Relaxed structures: PbB2Se4

Films of PbB2Se4 with (100) faces were cut to different thicknesses. Each has the bulk's composition, and bare surfaces. Indices refer to the conventional cell of the ordered crystal (I422). The in-plane lattice was held at the bulk's, and all atoms relaxed.

PbB2Se4 (I422), relaxed in HSE06 (our DFT code):
{"group": "I422", "cell": {"a": 7.535, "c": 5.5}, "sites": [["B", "4c", 0, 0.5, 0], ["Pb", "2a", 0, 0, 0], ["Se", "8j", 0.1442, 0.3558, 0.75]]}

PbB2Se4 (I422), relaxed in LDA (CP2K):
{"group": "I422", "cell": {"a": 7.335, "c": 5.433}, "sites": [["B", "4c", 0, 0.5, 0], ["Pb", "2a", 0, 0, 0], ["Se", "8j", 0.1488, 0.3512, 0.75]]}

The (100) surface of PbB2Se4 (I422), 3.7 Å film, relaxed in HSE06 (our DFT code):
7
Lattice="5.4993 0 0 0 7.5289 0 0 0 15.1886" pbc="T T F"
Se 4.108 1.114 6.519
Se 1.392 6.415 6.519
B 0 0 7.594
B 2.75 0 7.594
Pb 2.75 3.764 7.594
Se 1.392 1.114 8.67
Se 4.108 6.415 8.67

The (100) surface of PbB2Se4 (I422), 3.7 Å film, relaxed in PBEsol (our DFT code):
7
Lattice="5.4688 0 0 0 7.4197 0 0 0 15.1886" pbc="T T F"
Se 4.085 1.113 6.508
Se 1.384 6.307 6.508
B 0 0 7.594
B 2.734 0 7.594
Pb 2.734 3.71 7.594
Se 1.384 1.113 8.681
Se 4.085 6.307 8.681

The (100) surface of PbB2Se4 (I422), 3.7 Å film, relaxed in r2SCAN (our DFT code):
7
Lattice="5.5116 0 0 0 7.5341 0 0 0 15.1886" pbc="T T F"
Se 4.117 1.12 6.513
Se 1.394 6.414 6.513
B 0 0 7.594
B 2.756 0 7.594
Pb 2.756 3.767 7.594
Se 1.394 1.12 8.676
Se 4.117 6.414 8.676

The (100) surface of PbB2Se4 (I422), 3.7 Å film, relaxed in r2SCAN+rVV10 (our DFT code):
7
Lattice="5.493 0 0 0 7.4648 0 0 0 15.1886" pbc="T T F"
Se 4.105 1.115 6.505
Se 1.388 6.35 6.505
B 0 0 7.594
B 2.747 0 7.594
Pb 2.747 3.732 7.594
Se 1.388 1.115 8.683
Se 4.105 6.35 8.683

The (100) surface of PbB2Se4 (I422), 3.7 Å film, relaxed in LDA (CP2K):
7
Lattice="5.4345 0 0 0 7.3362 0 0 0 15.1886" pbc="T T F"
Se 4.057 1.109 6.51
Se 1.377 6.227 6.51
B 0 0 7.594
B 2.717 0 7.594
Pb 2.717 3.668 7.594
Se 1.377 1.109 8.679
Se 4.057 6.227 8.679

The (100) surface of PbB2Se4 (I422), 7.4 Å film, relaxed in HSE06 (our DFT code):
14
Lattice="5.4993 0 0 0 7.5289 0 0 0 18.8991" pbc="T T F"
Se 4.094 1.084 6.427
Se 1.405 6.445 6.427
B 0 0 7.443
B 2.75 0 7.522
Pb 2.75 3.764 7.843
Se 1.349 1.088 8.613
Se 4.15 6.441 8.613
Se 4.099 2.676 10.287
Se 1.4 4.853 10.287
Pb 0 0 11.056
B 0 3.764 11.377
B 2.75 3.764 11.456
Se 1.344 2.681 12.472
Se 4.155 4.848 12.472

The (100) surface of PbB2Se4 (I422), 7.4 Å film, relaxed in PBEsol (our DFT code):
14
Lattice="5.4688 0 0 0 7.4197 0 0 0 18.8991" pbc="T T F"
Se 4.072 1.079 6.456
Se 1.397 6.34 6.456
B 0 0 7.492
B 2.734 0 7.565
Pb 2.734 3.71 7.811
Se 1.343 1.099 8.661
Se 4.126 6.321 8.661
Se 4.077 2.611 10.238
Se 1.392 4.809 10.238
Pb 0 0 11.088
B 0 3.71 11.335
B 2.734 3.71 11.407
Se 1.337 2.63 12.443
Se 4.132 4.789 12.443

The (100) surface of PbB2Se4 (I422), 7.4 Å film, relaxed in r2SCAN (our DFT code):
14
Lattice="5.5116 0 0 0 7.5341 0 0 0 18.8991" pbc="T T F"
Se 4.106 1.085 6.422
Se 1.406 6.449 6.422
B 0 0 7.447
B 2.756 0 7.521
Pb 2.756 3.767 7.836
Se 1.354 1.098 8.623
Se 4.157 6.436 8.623
Se 4.11 2.669 10.276
Se 1.401 4.865 10.276
Pb 0 0 11.063
B 0 3.767 11.378
B 2.756 3.767 11.452
Se 1.35 2.682 12.477
Se 4.162 4.852 12.477

The (100) surface of PbB2Se4 (I422), 7.4 Å film, relaxed in r2SCAN+rVV10 (our DFT code):
14
Lattice="5.493 0 0 0 7.4648 0 0 0 18.8991" pbc="T T F"
Se 4.094 1.081 6.437
Se 1.399 6.383 6.437
B 0 0 7.471
B 2.747 0 7.542
Pb 2.747 3.732 7.814
Se 1.35 1.098 8.646
Se 4.143 6.367 8.646
Se 4.096 2.634 10.253
Se 1.397 4.831 10.253
Pb 0 0 11.085
B 0 3.732 11.357
B 2.747 3.732 11.428
Se 1.347 2.651 12.462
Se 4.146 4.814 12.462

The (100) surface of PbB2Se4 (I422), 7.4 Å film, relaxed in LDA (CP2K):
14
Lattice="5.4345 0 0 0 7.3362 0 0 0 18.8991" pbc="T T F"
Se 4.041 1.073 6.477
Se 1.393 6.263 6.477
B 0 0 7.506
B 2.717 0 7.591
Pb 2.717 3.668 7.839
Se 1.33 1.097 8.679
Se 4.104 6.239 8.679
Se 4.047 2.571 10.22
Se 1.387 4.765 10.22
Pb 0 0 11.06
B 0 3.668 11.308
B 2.717 3.668 11.393
Se 1.324 2.595 12.422
Se 4.11 4.741 12.422

The (100) surface of PbB2Se4 (I422), 11.1 Å film, relaxed in HSE06 (our DFT code):
21
Lattice="5.4993 0 0 0 7.5289 0 0 0 22.6095" pbc="T T F"
Se 4.104 1.081 6.448
Se 1.395 6.448 6.448
B 0 0 7.494
B 2.75 0 7.539
Pb 2.75 3.764 7.725
Se 1.364 1.094 8.633
Se 4.135 6.435 8.633
Se 4.12 2.676 10.221
Se 1.38 4.853 10.221
Pb 0 0 11.305
B 0 3.764 11.305
B 2.75 3.764 11.305
Se 1.38 2.676 12.389
Se 4.12 4.853 12.389
Se 4.135 1.094 13.976
Se 1.364 6.435 13.976
Pb 2.75 3.764 14.884
B 0 0 15.116
B 2.75 0 15.071
Se 1.395 1.081 16.162
Se 4.104 6.448 16.162

The (100) surface of PbB2Se4 (I422), 11.1 Å film, relaxed in PBEsol (our DFT code):
21
Lattice="5.4688 0 0 0 7.4197 0 0 0 22.6095" pbc="T T F"
Se 4.083 1.077 6.496
Se 1.386 6.342 6.496
B 0 0 7.559
B 2.734 0 7.598
Pb 2.734 3.71 7.749
Se 1.358 1.104 8.7
Se 4.111 6.315 8.7
Se 4.096 2.613 10.211
Se 1.372 4.807 10.211
Pb 0 0 11.305
B 0 3.71 11.305
B 2.734 3.71 11.305
Se 1.372 2.613 12.398
Se 4.096 4.807 12.398
Se 4.111 1.104 13.909
Se 1.358 6.315 13.909
Pb 2.734 3.71 14.86
B 2.734 0 15.012
B 0 0 15.051
Se 1.386 1.077 16.113
Se 4.083 6.342 16.113

The (100) surface of PbB2Se4 (I422), 11.1 Å film, relaxed in r2SCAN (our DFT code):
21
Lattice="5.5116 0 0 0 7.5341 0 0 0 22.6095" pbc="T T F"
Se 4.116 1.083 6.442
Se 1.396 6.451 6.442
B 0 0 7.497
B 2.756 0 7.537
Pb 2.756 3.767 7.72
Se 1.369 1.104 8.642
Se 4.142 6.43 8.642
Se 4.129 2.671 10.214
Se 1.383 4.863 10.214
Pb 0 0 11.305
B 0 3.767 11.305
B 2.756 3.767 11.305
Se 1.383 2.671 12.396
Se 4.129 4.863 12.396
Se 4.142 1.104 13.968
Se 1.369 6.43 13.968
Pb 2.756 3.767 14.889
B 0 0 15.113
B 2.756 0 15.072
Se 1.396 1.083 16.167
Se 4.116 6.451 16.167

The (100) surface of PbB2Se4 (I422), 11.1 Å film, relaxed in r2SCAN+rVV10 (our DFT code):
21
Lattice="5.493 0 0 0 7.4648 0 0 0 22.6095" pbc="T T F"
Se 4.104 1.08 6.466
Se 1.389 6.385 6.466
B 0 0 7.528
B 2.747 0 7.565
Pb 2.747 3.732 7.727
Se 1.365 1.104 8.673
Se 4.128 6.361 8.673
Se 4.114 2.637 10.211
Se 1.379 4.828 10.211
Pb 0 0 11.305
B 0 3.732 11.305
B 2.747 3.732 11.305
Se 1.379 2.637 12.399
Se 4.114 4.828 12.399
Se 4.128 1.104 13.936
Se 1.365 6.361 13.936
Pb 2.747 3.732 14.883
B 2.747 0 15.045
B 0 0 15.082
Se 1.389 1.08 16.144
Se 4.104 6.385 16.144

The (100) surface of PbB2Se4 (I422), 11.1 Å film, relaxed in LDA (CP2K):
21
Lattice="5.4345 0 0 0 7.3362 0 0 0 22.6095" pbc="T T F"
Se 4.054 1.071 6.538
Se 1.381 6.265 6.538
B 0 0 7.596
B 2.717 0 7.642
Pb 2.717 3.668 7.796
Se 1.348 1.102 8.739
Se 4.087 6.235 8.739
Se 4.069 2.573 10.215
Se 1.365 4.763 10.215
Pb 0 0 11.305
B 0 3.668 11.305
B 2.717 3.668 11.305
Se 1.365 2.573 12.395
Se 4.069 4.763 12.395
Se 4.087 1.102 13.871
Se 1.348 6.235 13.871
Pb 2.717 3.668 14.814
B 0 0 15.013
B 2.717 0 14.968
Se 1.381 1.071 16.072
Se 4.054 6.265 16.072

The (100) surface of PbB2Se4 (I422), 14.8 Å film, relaxed in HSE06 (our DFT code):
28
Lattice="5.4993 0 0 0 7.5289 0 0 0 26.32" pbc="T T F"
Se 4.101 1.084 6.4
Se 1.398 6.445 6.4
B 0 0 7.436
B 2.75 0 7.49
Pb 2.75 3.764 7.721
Se 1.36 1.093 8.583
Se 4.139 6.436 8.583
Se 4.109 2.681 10.21
Se 1.391 4.848 10.21
Pb 0 0 11.176
B 0 3.764 11.292
B 2.75 3.764 11.328
Se 1.363 2.676 12.382
Se 4.136 4.853 12.382
Se 4.113 1.088 13.938
Se 1.387 6.44 13.938
B 0 0 14.992
B 2.75 0 15.028
Pb 2.75 3.764 15.144
Se 1.359 1.084 16.11
Se 4.14 6.445 16.11
Se 4.11 2.672 17.737
Se 1.389 4.857 17.737
Pb 0 0 18.599
B 0 3.764 18.83
B 2.75 3.764 18.884
Se 1.352 2.68 19.92
Se 4.148 4.848 19.92

The (100) surface of PbB2Se4 (I422), 14.8 Å film, relaxed in PBEsol (our DFT code):
28
Lattice="5.4688 0 0 0 7.4197 0 0 0 26.32" pbc="T T F"
Se 4.08 1.081 6.484
Se 1.389 6.339 6.484
B 0 0 7.538
B 2.734 0 7.584
Pb 2.734 3.71 7.767
Se 1.355 1.103 8.684
Se 4.114 6.317 8.684
Se 4.086 2.618 10.232
Se 1.383 4.802 10.232
Pb 0 0 11.243
B 0 3.71 11.32
B 2.734 3.71 11.354
Se 1.356 2.614 12.422
Se 4.113 4.806 12.422
Se 4.09 1.096 13.898
Se 1.378 6.324 13.898
B 0 0 14.966
B 2.734 0 15
Pb 2.734 3.71 15.077
Se 1.352 1.092 16.088
Se 4.117 6.328 16.088
Se 4.089 2.607 17.636
Se 1.379 4.813 17.636
Pb 0 0 18.553
B 0 3.71 18.736
B 2.734 3.71 18.782
Se 1.346 2.629 19.836
Se 4.123 4.791 19.836

The (100) surface of PbB2Se4 (I422), 14.8 Å film, relaxed in r2SCAN (our DFT code):
28
Lattice="5.5116 0 0 0 7.5341 0 0 0 26.32" pbc="T T F"
Se 4.113 1.087 6.397
Se 1.399 6.447 6.397
B 0 0 7.441
B 2.756 0 7.491
Pb 2.756 3.767 7.718
Se 1.366 1.103 8.594
Se 4.146 6.432 8.594
Se 4.118 2.676 10.205
Se 1.393 4.858 10.205
Pb 0 0 11.183
B 0 3.767 11.295
B 2.756 3.767 11.33
Se 1.367 2.672 12.392
Se 4.145 4.862 12.392
Se 4.122 1.095 13.928
Se 1.389 6.439 13.928
B 0 0 14.99
B 2.756 0 15.025
Pb 2.756 3.767 15.137
Se 1.362 1.091 16.115
Se 4.149 6.443 16.115
Se 4.121 2.664 17.726
Se 1.39 4.87 17.726
Pb 0 0 18.602
B 0 3.767 18.829
B 2.756 3.767 18.879
Se 1.357 2.68 19.923
Se 4.154 4.854 19.923

The (100) surface of PbB2Se4 (I422), 14.8 Å film, relaxed in r2SCAN+rVV10 (our DFT code):
28
Lattice="5.493 0 0 0 7.4648 0 0 0 26.32" pbc="T T F"
Se 4.102 1.083 6.442
Se 1.391 6.382 6.442
B 0 0 7.495
B 2.747 0 7.539
Pb 2.747 3.732 7.737
Se 1.362 1.103 8.646
Se 4.131 6.361 8.646
Se 4.104 2.641 10.219
Se 1.389 4.824 10.219
Pb 0 0 11.218
B 0 3.732 11.309
B 2.747 3.732 11.343
Se 1.362 2.637 12.41
Se 4.131 4.828 12.41
Se 4.109 1.096 13.91
Se 1.384 6.369 13.91
B 0 0 14.977
B 2.747 0 15.011
Pb 2.747 3.732 15.102
Se 1.357 1.091 16.101
Se 4.136 6.373 16.101
Se 4.109 2.629 17.674
Se 1.384 4.836 17.674
Pb 0 0 18.583
B 0 3.732 18.781
B 2.747 3.732 18.825
Se 1.355 2.65 19.878
Se 4.138 4.815 19.878

The (100) surface of PbB2Se4 (I422), 14.8 Å film, relaxed in LDA (CP2K):
28
Lattice="5.4345 0 0 0 7.3362 0 0 0 26.32" pbc="T T F"
Se 4.051 1.075 6.548
Se 1.383 6.261 6.548
B 0 0 7.597
B 2.717 0 7.651
Pb 2.717 3.668 7.838
Se 1.344 1.1 8.746
Se 4.09 6.236 8.746
Se 4.058 2.577 10.257
Se 1.377 4.759 10.257
Pb 0 0 11.261
B 0 3.668 11.339
B 2.717 3.668 11.378
Se 1.346 2.575 12.44
Se 4.089 4.762 12.44
Se 4.063 1.094 13.88
Se 1.372 6.243 13.88
B 0 0 14.942
B 2.717 0 14.981
Pb 2.717 3.668 15.059
Se 1.341 1.091 16.063
Se 4.094 6.245 16.063
Se 4.061 2.568 17.575
Se 1.373 4.769 17.575
Pb 0 0 18.482
B 0 3.668 18.669
B 2.717 3.668 18.723
Se 1.334 2.593 19.772
Se 4.101 4.743 19.772
